Relaxed structures from a DFT study of interstitial H in a stack of amorphous HfO2 and amorphous SiO2 between TiN(001) electrodes with 1.7 more O per nm²

They can include metastable forms and reference structures, such as a clean host or a free molecule. Learned potentials proposed many of the starting structures, and made any amorphous part.

A periodic cell (HHf35N65O122Si24Ti65), relaxed in r2SCAN:
312
Lattice="10.79 0 0 0 10.79 0 -0.2897 2.055 31.5144" pbc="T T T"
N 6.375 0.282 0.048
N 5.526 4.408 0.026
N 0.556 7.713 0.011
N 8.85 9.402 0.037
N 2.233 10.214 0.038
N 3.921 1.934 0.054
N 8.047 2.732 0.106
Ti 3.473 4.005 0.149
N 9.689 5.265 0.08
Ti 0.992 5.683 0.142
Ti 5.107 6.483 0.149
N 7.175 6.87 0.071
Ti 2.634 8.131 0.147
N 4.675 8.54 0.06
Ti 4.302 10.618 0.085
Ti 5.951 2.321 0.171
Ti 6.403 0.254 2.145
N 8.464 0.678 2.103
Ti 10.537 1.087 2.081
N 1.801 1.504 2.088
Ti 3.852 1.896 2.137
N 5.966 2.329 2.134
Ti 8.096 2.739 2.122
N 10.117 3.165 2.09
Ti 1.361 3.527 2.135
N 3.465 3.991 2.125
N 7.62 4.815 2.112
Ti 9.655 5.237 2.127
N 0.966 5.655 2.112
Ti 3.043 6.069 2.13
N 5.131 6.488 2.124
Ti 7.234 6.91 2.122
N 9.273 7.322 2.094
Ti 0.509 7.763 2.141
N 2.622 8.154 2.12
N 6.798 8.976 2.097
Ti 8.864 9.4 2.113
N 0.141 9.816 2.076
Ti 2.195 10.261 2.115
N 4.301 10.636 2.123
Ti 5.585 4.414 2.166
Ti 4.731 8.58 2.157
N 10.527 1.094 4.24
Ti 5.961 2.322 4.223
N 1.382 3.575 4.236
Ti 3.453 3.993 4.228
N 5.545 4.409 4.245
N 9.688 5.239 4.232
Ti 0.982 5.663 4.216
Ti 5.118 6.487 4.217
N 7.208 6.897 4.246
N 0.558 7.739 4.23
Ti 2.629 8.148 4.233
N 4.72 8.562 4.245
Ti 6.805 8.985 4.241
N 8.868 9.392 4.221
Ti 4.295 10.643 4.243
N 6.383 11.046 4.244
Ti 8.452 0.681 4.297
Ti 1.809 1.504 4.298
N 3.873 1.92 4.263
N 8.037 2.746 4.253
Ti 10.104 3.157 4.282
Ti 7.624 4.815 4.285
N 3.049 6.072 4.255
Ti 9.279 7.312 4.268
Ti 0.147 9.817 4.256
N 2.218 10.23 4.264
N 5.953 2.328 6.349
Ti 1.361 3.585 6.349
N 3.452 4.001 6.331
Ti 5.537 4.412 6.323
Ti 9.684 5.24 6.326
N 5.131 6.486 6.326
Ti 0.568 7.744 6.326
N 2.645 8.152 6.345
Ti 4.727 8.556 6.326
Ti 8.888 9.383 6.329
Ti 6.379 11.034 6.346
N 8.452 0.669 6.372
Ti 10.531 1.081 6.38
N 1.798 1.51 6.386
Ti 3.87 1.933 6.423
Ti 8.021 2.745 6.394
N 10.093 3.16 6.395
N 7.614 4.818 6.359
N 0.971 5.663 6.354
Ti 3.07 6.077 6.401
Ti 7.187 6.897 6.393
N 9.283 7.31 6.378
N 6.803 8.977 6.376
N 0.153 9.808 6.38
Ti 2.217 10.221 6.418
N 4.3 10.635 6.37
Ti 8.424 0.627 8.421
Ti 1.748 1.564 8.44
Ti 5.944 2.325 8.428
Ti 10.092 3.213 8.446
Ti 3.439 4.019 8.379
N 5.522 4.415 8.383
Ti 7.616 4.78 8.385
N 9.678 5.226 8.435
Ti 0.908 5.683 8.436
Ti 5.157 6.508 8.393
Ti 9.33 7.299 8.449
N 0.569 7.735 8.444
Ti 2.662 8.149 8.42
N 4.76 8.572 8.407
N 8.888 9.374 8.414
Ti 4.367 10.57 8.383
N 3.857 1.914 8.544
N 1.345 3.615 8.466
N 3.061 6.076 8.53
Ti 6.827 9.044 8.463
Ti 0.117 9.739 8.462
N 6.367 11.046 8.471
N 10.528 1.087 8.581
N 8.015 2.735 8.638
N 7.22 6.899 8.554
N 2.265 10.222 8.73
O 5.847 2.484 10.499
H 6.377 4.572 10.524
O 2.923 8.066 10.459
O 0.188 9.863 10.495
O 8.512 11.419 10.48
O 1.663 1.921 10.61
O 3.135 4.012 10.581
O 7.341 4.722 10.569
O 1.009 5.801 10.586
O 5.2 6.412 10.551
O 9.195 7.033 10.571
O 7.13 8.964 10.63
Hf 3.856 2.087 10.679
O 10.056 3.036 10.699
Hf 3.252 6.102 10.673
Hf 7.153 6.968 10.723
Hf 7.81 2.567 10.994
Hf 2.164 9.78 11.025
Hf 10.617 0.978 11.06
O 3.969 10.834 11.241
Hf 1.017 3.926 11.386
Hf 10.483 7.043 12.04
Hf 7.939 10.146 12.088
O 1.379 8.169 12.393
O 6.828 1.145 12.467
O 1.308 11.096 12.494
O 10.489 5.026 12.64
O 2.656 5.51 12.638
O 9.394 1.129 12.67
O 3.871 2.151 12.747
O 7.982 3.461 12.843
O 7.146 6.686 12.838
O 9.386 8.799 12.759
O 6.13 9.522 12.97
O 5.129 4.466 13.141
Hf 4.913 11.188 13.199
O 1.407 3.148 13.45
Hf 6.878 4.853 13.801
Hf 2.312 7.168 13.845
O 4.161 7.734 13.873
Hf 3.411 3.916 13.951
Hf 8.05 1.769 14.126
O 10.508 6.967 14.192
Hf 6.125 7.914 14.196
Hf 1.833 1.076 14.29
O 3.35 10.387 14.273
O 8.252 10.429 14.401
Hf -0.127 4.726 14.63
Hf 9.845 8.983 14.773
O 5.977 11.652 14.928
O 1.806 5.489 15.046
O 0.213 10.744 14.992
O 3.526 2.095 15.096
O 9.68 2.928 15.056
O 6.789 3.252 15.181
O 6.081 6.16 15.226
O 1.725 8.389 15.392
O 8.57 5.196 15.487
O 8.01 8.135 15.47
O 4.221 4.271 15.806
O 5.529 9.102 15.794
Hf 3.533 9.218 16.091
O 1.275 2.035 16.217
O 8.194 1.463 16.261
Hf 5.121 2.306 16.262
Hf 7.143 10.325 16.264
O 3.484 7.057 16.523
Hf 10.26 1.13 16.557
O 10.325 7.896 16.701
Hf 8.216 3.515 16.791
O -0.033 5.316 16.754
Hf 1.41 6.816 16.819
Hf 5.01 5.744 16.867
Hf 8.628 6.726 16.902
O 9.204 10.104 16.918
O 3.125 10.875 16.966
O 6.226 3.929 17.519
O 6.081 11.599 17.522
O 9.883 2.791 17.738
O 6.727 6.798 17.694
Hf 2.247 1.595 17.977
O 4.102 2.57 18.104
O 0.51 11.082 18.117
O 1.479 8.472 18.192
O 7.008 9.367 18.159
O 8.674 4.989 18.268
Hf 10.315 9.23 18.403
O 4.149 9.004 18.534
Hf 0.076 4.311 18.604
O 1.615 5.801 18.633
O 4.481 6.24 18.766
O 9.139 7.479 18.988
O 1.502 3.122 19.074
Hf 5.753 7.963 19.066
O 7.528 2.158 19.167
Hf 5.809 3.108 19.32
Hf 7.032 11.022 19.332
Hf 2.532 9.199 19.717
O 9.008 10.358 19.913
O 2.732 11.342 19.87
Hf 2.953 5.757 20.118
Hf 8.421 5.949 20.132
O 5.33 12.037 20.144
O 0.456 9.328 20.382
O 7.041 4.343 20.561
O 4.583 4.509 20.634
O 10.162 4.798 20.553
O 6.315 6.7 20.631
O 6.309 9.41 20.611
O 3.072 7.609 20.706
Si 3.922 11.724 20.897
Si 10.014 10.057 21.18
Si 5.888 5.258 21.289
O 1.727 5.152 21.574
O 4.141 10.275 21.631
O 3.74 2.161 21.931
O 10.559 11.354 21.937
Si 0.302 4.552 21.962
Si 5.689 9.837 22.041
O 8.417 6.247 22.05
O 0.404 2.984 22.298
O 9.296 9.085 22.265
O 6.532 11.149 22.511
O 5.757 5.211 22.879
Si 0.449 1.555 23.01
O 5.645 8.751 23.219
O 10.371 5.193 23.262
O 1.98 11.89 23.328
Si 3.366 1.899 23.518
O 6.573 2.808 23.507
Si 8.932 5.902 23.53
O 0.652 8.492 23.597
Si 9.824 8.669 23.757
Si 6.232 12.054 23.849
O 3.196 9.215 24.022
Si 6.414 4.324 24.088
O 4.628 11.865 24.126
O 7.878 4.969 24.348
O 9.137 7.313 24.285
O 10.505 12.226 24.441
O 3.186 3.195 24.456
Si 4.622 8.577 24.465
Si 1.765 8.902 24.707
O 4.339 7.016 24.78
O 9.547 9.832 24.833
O 7.096 11.487 25.045
O 5.407 4.271 25.358
Si -0.214 10.934 25.447
O 1.248 10.226 25.456
O 1.965 7.67 25.744
Si 3.856 3.926 25.765
O 5.147 9.205 25.86
Si 3.299 6.799 26.033
O 2.974 5.246 26.054
Si 7.167 11.585 26.673
O 10.255 11.362 26.935
O 7.878 2.213 26.96
O 7.875 10.21 27.148
O 3.764 3.136 27.155
O 5.632 11.735 27.185
O 4.01 7.381 27.377
Si 4.924 8.733 27.427
O 8.211 4.812 27.59
O 8.674 7.5 27.612
O 1.703 12.45 27.63
O 10.184 3.019 27.828
Si 8.583 3.271 27.98
Si 0.124 12.374 28.027
O 6.322 8.473 28.148
Si 7.912 8.885 28.113
O 4.165 9.9 28.277
Si 2.831 2.557 28.367
Si 8.534 6.125 28.529
Si 5.001 11.281 28.609
O 3.929 12.397 29.202
O 2.089 3.523 29.401
O 9.795 5.641 29.445
O 8.088 2.912 29.471
O 8.669 9.29 29.475
O -0.085 11.803 29.496
O 7.334 6.501 29.556
O 6.235 11.057 29.58
Ti 8.14 2.761 31.292
Ti 1.605 3.572 31.272
Ti 9.881 5.263 31.273
Ti 8.946 9.347 31.29
Ti -0.141 11.843 31.344
Ti 7.282 6.838 31.366
Ti 6.495 11.057 31.443
N 10.263 3.18 31.51
N 1.124 5.635 31.508
N 2.758 8.125 31.496

A periodic cell (HHf35N65O122Si24Ti65), relaxed in r2SCAN:
312
Lattice="10.79 0 0 0 10.79 0 -0.2897 2.055 31.5144" pbc="T T T"
N 6.381 0.286 0.049
N 5.536 4.41 0.043
N 0.564 7.716 0.007
N 8.859 9.404 0.037
N 2.242 10.216 0.036
N 3.932 1.939 0.054
N 8.054 2.734 0.108
N 9.695 5.268 0.078
Ti 1.001 5.683 0.139
N 7.182 6.87 0.072
Ti 2.643 8.132 0.145
N 4.683 8.541 0.06
Ti 4.311 10.62 0.082
Ti 5.959 2.321 0.174
Ti 3.482 4.008 0.15
Ti 5.115 6.486 0.151
Ti 6.413 0.256 2.146
N 8.471 0.681 2.102
Ti 10.544 1.089 2.08
N 1.811 1.507 2.082
Ti 3.862 1.901 2.137
N 5.974 2.331 2.14
Ti 8.1 2.744 2.124
N 10.127 3.167 2.089
Ti 1.371 3.531 2.126
N 3.474 3.995 2.129
N 7.629 4.817 2.115
Ti 9.662 5.241 2.125
N 0.974 5.657 2.109
Ti 3.054 6.07 2.13
N 5.14 6.49 2.13
Ti 7.242 6.909 2.125
N 9.28 7.324 2.091
Ti 0.519 7.764 2.136
N 2.632 8.155 2.117
N 6.806 8.978 2.096
Ti 8.874 9.401 2.111
N 0.15 9.818 2.071
Ti 2.203 10.263 2.113
N 4.309 10.637 2.122
Ti 5.593 4.417 2.18
Ti 4.74 8.581 2.153
N 10.535 1.096 4.232
Ti 5.971 2.318 4.238
N 1.391 3.578 4.229
Ti 3.459 3.999 4.244
N 9.699 5.243 4.225
Ti 0.986 5.661 4.211
Ti 5.133 6.496 4.236
N 7.219 6.901 4.248
N 0.568 7.744 4.224
Ti 2.644 8.148 4.227
N 4.729 8.567 4.241
Ti 6.809 8.99 4.236
N 8.877 9.396 4.218
Ti 0.157 9.821 4.249
Ti 4.305 10.64 4.245
N 6.392 11.046 4.245
Ti 8.461 0.685 4.295
Ti 1.818 1.51 4.287
N 3.883 1.921 4.262
N 8.049 2.748 4.255
Ti 10.115 3.163 4.279
N 5.557 4.411 4.277
Ti 7.643 4.818 4.29
N 3.058 6.076 4.253
Ti 9.283 7.315 4.266
N 2.225 10.233 4.255
Ti 1.385 3.584 6.342
N 3.462 4.005 6.332
Ti 5.548 4.416 6.331
Ti 9.697 5.256 6.309
N 0.981 5.669 6.346
N 5.144 6.492 6.336
Ti 0.576 7.761 6.315
N 2.653 8.157 6.339
Ti 4.734 8.558 6.321
Ti 8.902 9.385 6.323
Ti 6.399 11.032 6.341
N 8.46 0.673 6.374
Ti 10.533 1.07 6.36
N 1.806 1.51 6.376
Ti 3.884 1.937 6.416
N 5.961 2.329 6.359
Ti 8.023 2.753 6.396
N 10.106 3.163 6.386
N 7.629 4.822 6.383
Ti 3.079 6.082 6.396
Ti 7.203 6.897 6.392
N 9.293 7.316 6.374
N 6.813 8.977 6.386
N 0.159 9.812 6.371
Ti 2.215 10.225 6.397
N 4.309 10.636 6.366
Ti 8.45 0.631 8.437
Ti 1.752 1.54 8.435
Ti 5.956 2.21 8.417
Ti 10.144 3.194 8.436
Ti 3.328 4.006 8.368
Ti 7.765 4.797 8.438
N 9.707 5.239 8.426
Ti 0.902 5.692 8.432
Ti 5.155 6.624 8.386
N 0.581 7.749 8.432
Ti 2.65 8.161 8.416
N 4.764 8.583 8.421
N 8.905 9.381 8.412
Ti 4.358 10.557 8.379
N 3.856 1.919 8.534
N 1.344 3.614 8.471
N 5.504 4.415 8.459
N 3.072 6.083 8.527
N 7.233 6.89 8.54
Ti 9.342 7.331 8.458
Ti 6.84 9.053 8.523
Ti 0.135 9.761 8.458
N 6.381 11.034 8.492
N 10.529 1.088 8.555
N 8.02 2.735 8.605
N 2.263 10.228 8.705
H 5.623 4.42 9.474
O 2.906 8.075 10.449
O 5.833 2.498 10.461
O 7.571 4.76 10.482
O 5.194 6.421 10.513
O 9.237 7.107 10.538
O 0.2 9.89 10.485
O 8.522 11.469 10.492
O 1.672 1.896 10.6
O 3.13 4.016 10.567
O 1.015 5.805 10.569
O 7.146 8.901 10.608
Hf 3.849 2.082 10.68
O 10.09 3.036 10.689
Hf 3.249 6.114 10.677
Hf 7.186 6.805 10.719
Hf 7.784 2.752 10.919
Hf 10.595 0.993 11.099
Hf 2.156 9.791 11.052
O 3.963 10.836 11.223
Hf 1.028 3.934 11.394
Hf 10.484 7.064 12.034
Hf 7.906 10.139 12.033
O 1.383 8.178 12.399
O 6.818 1.142 12.469
O 1.312 11.089 12.511
O 10.494 5.04 12.627
O 2.636 5.508 12.626
O 9.435 1.099 12.728
O 3.892 2.159 12.734
O 9.374 8.813 12.741
O 7.972 3.478 12.837
O 7.153 6.669 12.834
O 6.107 9.515 12.938
O 5.099 4.484 13.14
Hf 4.924 11.195 13.201
O 1.412 3.135 13.428
Hf 6.85 4.846 13.806
Hf 2.319 7.168 13.85
O 4.168 7.717 13.847
Hf 3.396 3.91 13.953
Hf 8.048 1.76 14.092
O 10.476 6.979 14.187
Hf 6.131 7.92 14.182
Hf 1.826 1.062 14.31
O 3.346 10.383 14.273
O 8.216 10.41 14.405
Hf 10.629 4.758 14.623
Hf 9.811 8.992 14.754
O 5.952 11.646 14.94
O 1.783 5.494 15.041
O 0.198 10.733 15.01
O 3.514 2.096 15.085
O 9.671 2.956 15.05
O 6.769 3.249 15.172
O 6.063 6.17 15.221
O 1.731 8.389 15.387
O 8.55 5.208 15.479
O 7.999 8.129 15.474
O 4.207 4.268 15.809
O 5.522 9.1 15.782
Hf 3.532 9.223 16.095
O 8.19 1.47 16.232
O 1.265 2.03 16.223
Hf 5.108 2.305 16.265
Hf 7.128 10.334 16.269
O 3.478 7.055 16.514
Hf 10.245 1.131 16.563
O 10.317 7.922 16.696
Hf 8.212 3.522 16.761
O -0.064 5.346 16.753
Hf 1.399 6.829 16.817
Hf 5.004 5.742 16.863
Hf 8.629 6.733 16.908
O 9.171 10.124 16.955
O 3.124 10.887 16.958
O 6.223 3.916 17.516
O 6.086 11.617 17.533
O 9.869 2.796 17.731
O 6.72 6.791 17.699
Hf 2.236 1.595 17.985
O 4.091 2.566 18.107
O 0.5 11.083 18.124
O 1.473 8.474 18.191
O 6.978 9.363 18.161
O 8.66 4.985 18.264
Hf 10.306 9.235 18.406
O 4.133 9.003 18.529
Hf 0.059 4.317 18.598
O 1.603 5.8 18.624
O 4.467 6.235 18.759
O 9.134 7.476 18.984
O 1.487 3.128 19.071
Hf 5.736 7.955 19.064
O 7.531 2.137 19.203
Hf 5.813 3.089 19.316
Hf 7.027 11.007 19.345
Hf 2.524 9.19 19.723
O 8.999 10.342 19.927
O 2.719 11.335 19.874
Hf 2.942 5.742 20.108
Hf 8.404 5.945 20.124
O 5.317 12.023 20.145
O 0.45 9.313 20.387
O 10.149 4.798 20.547
O 7.032 4.335 20.559
O 4.573 4.495 20.625
O 6.301 6.69 20.628
O 6.294 9.396 20.617
O 3.067 7.593 20.702
Si 3.911 11.716 20.9
Si 10.01 10.041 21.189
Si 5.875 5.247 21.283
O 1.719 5.13 21.567
O 4.125 10.265 21.636
O 3.731 2.152 21.934
O 10.568 11.333 21.944
Si 0.288 4.546 21.954
O 8.407 6.246 22.044
Si 5.673 9.827 22.044
O 0.364 2.976 22.294
O 9.292 9.075 22.277
O 6.516 11.138 22.514
O 5.744 5.203 22.874
Si 0.434 1.552 23.014
O 5.633 8.743 23.225
O 10.366 5.198 23.253
O 1.967 11.905 23.344
Si 3.358 1.902 23.522
O 6.558 2.802 23.504
Si 8.923 5.898 23.522
O 0.644 8.476 23.614
Si 9.816 8.657 23.768
Si 6.219 12.048 23.849
O 3.188 9.209 24.032
Si 6.405 4.319 24.081
O 4.616 11.862 24.133
O 7.872 4.957 24.337
O 9.122 7.303 24.29
O 10.485 12.218 24.442
O 3.188 3.204 24.456
Si 4.614 8.572 24.473
Si 1.758 8.895 24.72
O 4.333 7.012 24.792
O 9.539 9.82 24.846
O 7.09 11.486 25.045
O 5.407 4.274 25.359
Si -0.224 10.928 25.45
O 1.24 10.224 25.459
Si 3.857 3.928 25.767
O 1.963 7.671 25.766
O 5.143 9.201 25.867
Si 3.296 6.797 26.048
O 2.972 5.243 26.07
Si 7.164 11.585 26.671
O 10.252 11.361 26.938
O 7.875 2.213 26.961
O 7.873 10.21 27.149
O 3.769 3.13 27.154
O 5.63 11.732 27.187
O 4.011 7.378 27.391
Si 4.924 8.732 27.434
O 8.211 4.813 27.591
O 8.674 7.501 27.614
O 1.705 12.452 27.63
O 10.184 3.021 27.825
Si 8.583 3.271 27.978
Si 0.125 12.376 28.023
Si 7.912 8.887 28.114
O 6.323 8.475 28.154
O 4.167 9.898 28.287
Si 2.835 2.557 28.367
Si 8.536 6.125 28.529
Si 5.004 11.281 28.612
O 3.931 12.398 29.205
O 2.096 3.525 29.402
O 9.798 5.643 29.445
O 8.092 2.914 29.471
O 8.672 9.291 29.474
O -0.081 11.807 29.494
O 7.336 6.5 29.559
O 6.24 11.06 29.582
Ti 8.148 2.764 31.29
Ti 1.613 3.574 31.274
Ti 9.886 5.264 31.272
Ti 8.954 9.349 31.288
Ti -0.134 11.845 31.338
Ti 7.291 6.842 31.367
Ti 6.502 11.058 31.445
N 10.269 3.182 31.507
N 1.134 5.637 31.506
N 2.77 8.124 31.494

A periodic cell (HHf35N65O122Si24Ti65), relaxed in r2SCAN:
312
Lattice="10.79 0 0 0 10.79 0 -0.2897 2.055 31.5144" pbc="T T T"
N 6.378 0.287 0.046
N 5.532 4.411 0.027
N 0.558 7.717 0.011
N 8.856 9.404 0.038
N 2.239 10.217 0.034
N 3.926 1.938 0.051
N 8.053 2.737 0.108
Ti 3.479 4.011 0.146
N 9.693 5.268 0.09
Ti 0.998 5.688 0.144
Ti 5.109 6.487 0.148
N 7.183 6.872 0.075
Ti 2.64 8.136 0.145
N 4.681 8.545 0.059
Ti 4.306 10.622 0.079
Ti 5.955 2.323 0.169
Ti 6.408 0.258 2.146
N 8.469 0.682 2.102
Ti 10.543 1.094 2.072
N 1.805 1.511 2.082
Ti 3.855 1.9 2.134
N 5.973 2.334 2.13
Ti 8.105 2.748 2.122
N 10.121 3.17 2.094
Ti 1.36 3.535 2.136
N 3.47 3.997 2.122
N 7.626 4.821 2.113
Ti 9.661 5.247 2.135
N 0.971 5.659 2.116
Ti 3.046 6.073 2.124
N 5.135 6.492 2.123
Ti 7.241 6.914 2.127
N 9.279 7.327 2.099
Ti 0.514 7.761 2.14
N 2.626 8.157 2.117
N 6.805 8.979 2.094
Ti 8.871 9.402 2.112
N 0.145 9.822 2.075
Ti 2.2 10.265 2.114
N 4.306 10.641 2.118
Ti 5.593 4.419 2.167
Ti 4.736 8.585 2.155
N 10.533 1.099 4.231
Ti 5.97 2.324 4.219
N 1.389 3.581 4.232
Ti 3.466 4.002 4.227
N 5.549 4.412 4.237
Ti 0.993 5.668 4.22
Ti 5.12 6.493 4.215
N 7.211 6.903 4.25
N 0.564 7.748 4.231
Ti 2.634 8.151 4.228
N 4.726 8.568 4.243
Ti 6.81 8.988 4.232
N 8.871 9.401 4.219
Ti 4.301 10.647 4.24
N 6.387 11.048 4.244
Ti 8.462 0.679 4.297
Ti 1.812 1.51 4.285
N 3.879 1.922 4.257
N 8.041 2.749 4.253
Ti 10.104 3.157 4.3
Ti 7.62 4.823 4.288
N 9.69 5.245 4.261
N 3.056 6.079 4.251
Ti 9.282 7.329 4.285
Ti 0.15 9.826 4.256
N 2.225 10.235 4.256
N 5.956 2.328 6.342
Ti 1.365 3.593 6.341
N 3.458 4.005 6.326
Ti 5.546 4.408 6.3
Ti 9.686 5.246 6.333
N 5.137 6.49 6.327
Ti 0.57 7.745 6.326
N 2.652 8.158 6.34
Ti 4.743 8.573 6.321
Ti 8.88 9.386 6.322
Ti 6.373 11.033 6.341
N 8.455 0.677 6.375
Ti 10.542 1.101 6.371
N 1.805 1.514 6.378
Ti 3.876 1.922 6.411
Ti 8.02 2.761 6.397
N 10.095 3.167 6.394
N 7.614 4.823 6.378
N 0.974 5.669 6.353
Ti 3.059 6.09 6.401
Ti 7.205 6.896 6.391
N 9.29 7.32 6.393
N 6.811 8.978 6.389
N 0.158 9.819 6.37
Ti 2.237 10.223 6.398
N 4.306 10.636 6.364
Ti 8.426 0.614 8.436
Ti 1.776 1.564 8.435
Ti 5.93 2.316 8.426
Ti 10.13 3.107 8.423
N 1.356 3.613 8.447
Ti 3.462 4.023 8.37
N 5.512 4.408 8.38
Ti 7.474 4.757 8.433
Ti 1.025 5.702 8.426
Ti 5.128 6.514 8.398
Ti 9.352 7.437 8.444
N 0.587 7.754 8.436
Ti 2.653 8.153 8.42
N 4.769 8.58 8.402
N 8.893 9.394 8.426
Ti 4.366 10.566 8.384
N 3.859 1.909 8.54
N 9.712 5.224 8.511
N 3.079 6.086 8.538
N 7.224 6.892 8.54
Ti 6.826 9.028 8.531
Ti 0.152 9.803 8.457
N 6.366 11.038 8.471
N 10.536 1.09 8.568
N 8.014 2.737 8.605
N 2.276 10.229 8.71
H 9.576 5.312 9.523
O 2.904 8.07 10.448
O 5.837 2.472 10.476
O 7.596 4.765 10.483
O 5.19 6.449 10.533
O 9.245 7.087 10.53
O 0.203 9.891 10.487
O 8.521 11.471 10.492
O 1.676 1.903 10.604
O 3.135 4.017 10.57
O 1.012 5.791 10.564
O 7.153 8.898 10.606
Hf 3.86 2.089 10.688
O 10.098 3.044 10.685
Hf 3.258 6.108 10.696
Hf 7.174 6.797 10.718
Hf 7.777 2.753 10.913
Hf 2.163 9.79 11.045
Hf 10.598 0.994 11.101
O 3.969 10.834 11.224
Hf 1.045 3.925 11.401
Hf 10.483 7.07 12.046
Hf 7.91 10.139 12.034
O 1.387 8.171 12.4
O 6.82 1.133 12.477
O 1.318 11.088 12.509
O 10.499 5.043 12.631
O 2.633 5.499 12.633
O 9.438 1.091 12.729
O 3.884 2.149 12.744
O 9.375 8.807 12.742
O 7.973 3.471 12.837
O 7.159 6.661 12.836
O 6.112 9.507 12.937
O 5.098 4.477 13.148
Hf 4.927 11.185 13.199
O 1.41 3.134 13.439
Hf 6.852 4.839 13.807
O 4.173 7.704 13.836
Hf 2.322 7.164 13.855
Hf 3.396 3.906 13.964
Hf 8.05 1.755 14.093
O 10.482 6.979 14.192
Hf 6.133 7.911 14.179
Hf 1.832 1.056 14.309
O 3.352 10.376 14.278
O 8.22 10.405 14.404
Hf 10.634 4.746 14.623
Hf 9.814 8.989 14.761
O 5.954 11.639 14.942
O 1.787 5.488 15.045
O 0.204 10.73 15.008
O 3.515 2.092 15.094
O 9.674 2.947 15.052
O 6.772 3.242 15.174
O 6.068 6.163 15.223
O 1.735 8.387 15.39
O 8.554 5.2 15.48
O 8.002 8.123 15.474
O 4.209 4.264 15.816
O 5.523 9.091 15.781
Hf 3.535 9.22 16.104
O 8.191 1.464 16.235
O 1.267 2.029 16.223
Hf 5.112 2.298 16.268
Hf 7.13 10.326 16.265
O 3.481 7.049 16.511
Hf 10.249 1.128 16.56
O 10.32 7.915 16.697
Hf 8.213 3.515 16.766
O -0.061 5.339 16.753
Hf 1.401 6.823 16.817
Hf 5.007 5.739 16.864
Hf 8.632 6.726 16.905
O 9.179 10.115 16.943
O 3.125 10.885 16.963
O 6.225 3.914 17.517
O 6.085 11.607 17.532
O 9.873 2.792 17.732
O 6.725 6.787 17.701
Hf 2.237 1.595 17.985
O 4.094 2.564 18.11
O 0.502 11.08 18.122
O 1.476 8.471 18.19
O 6.986 9.36 18.16
O 8.664 4.981 18.265
Hf 10.308 9.232 18.404
O 4.136 9 18.524
Hf 0.061 4.313 18.598
O 1.608 5.795 18.624
O 4.47 6.237 18.76
O 9.138 7.473 18.984
O 1.488 3.123 19.075
Hf 5.741 7.954 19.064
O 7.531 2.139 19.194
Hf 5.813 3.091 19.318
Hf 7.029 11.008 19.341
Hf 2.525 9.191 19.72
O 9.002 10.344 19.922
O 2.723 11.335 19.874
Hf 2.945 5.745 20.109
Hf 8.409 5.944 20.124
O 5.322 12.024 20.146
O 0.453 9.315 20.386
O 10.152 4.795 20.548
O 7.033 4.335 20.561
O 4.575 4.498 20.627
O 6.305 6.691 20.628
O 6.298 9.398 20.616
O 3.068 7.597 20.701
Si 3.915 11.716 20.899
Si 10.012 10.044 21.186
Si 5.878 5.249 21.284
O 1.721 5.138 21.568
O 4.131 10.266 21.636
O 3.734 2.153 21.933
O 10.566 11.339 21.94
Si 0.292 4.546 21.955
O 8.409 6.246 22.044
Si 5.678 9.828 22.043
O 0.381 2.977 22.296
O 9.293 9.078 22.273
O 6.522 11.139 22.514
O 5.746 5.205 22.875
Si 0.44 1.551 23.011
O 5.638 8.744 23.224
O 10.366 5.194 23.255
O 1.972 11.897 23.339
Si 3.361 1.899 23.52
O 6.562 2.803 23.503
Si 8.925 5.898 23.522
O 0.647 8.48 23.609
Si 9.819 8.659 23.765
Si 6.223 12.05 23.848
O 3.19 9.209 24.029
Si 6.407 4.32 24.082
O 4.62 11.862 24.131
O 7.873 4.96 24.339
O 9.127 7.304 24.288
O 10.492 12.218 24.441
O 3.186 3.2 24.456
Si 4.617 8.573 24.471
Si 1.76 8.895 24.716
O 4.337 7.013 24.791
O 9.542 9.822 24.843
O 7.092 11.488 25.046
O 5.407 4.27 25.358
Si -0.221 10.928 25.449
O 1.243 10.222 25.46
Si 3.857 3.926 25.765
O 1.963 7.669 25.758
O 5.143 9.204 25.866
Si 3.298 6.797 26.044
O 2.974 5.243 26.066
Si 7.164 11.588 26.672
O 10.253 11.361 26.937
O 7.875 2.216 26.961
O 7.873 10.213 27.149
O 3.767 3.13 27.153
O 5.63 11.735 27.187
O 4.01 7.38 27.388
Si 4.923 8.733 27.432
O 8.213 4.815 27.591
O 8.673 7.503 27.61
O 1.704 12.45 27.632
O 10.185 3.021 27.826
Si 8.584 3.272 27.979
Si 0.124 12.375 28.025
Si 7.911 8.888 28.111
O 6.322 8.476 28.152
O 4.166 9.9 28.285
Si 2.833 2.557 28.367
Si 8.536 6.129 28.527
Si 5.003 11.282 28.612
O 3.931 12.399 29.206
O 2.092 3.526 29.4
O 9.8 5.651 29.443
O 8.092 2.916 29.471
O 8.672 9.29 29.473
O -0.085 11.808 29.497
O 7.339 6.505 29.558
O 6.239 11.059 29.582
Ti 8.145 2.767 31.292
Ti 1.613 3.577 31.273
Ti 9.886 5.269 31.267
Ti 8.95 9.352 31.285
Ti -0.136 11.843 31.343
Ti 7.284 6.844 31.366
Ti 6.499 11.061 31.445
N 10.266 3.189 31.51
N 1.128 5.641 31.507
N 2.764 8.13 31.491
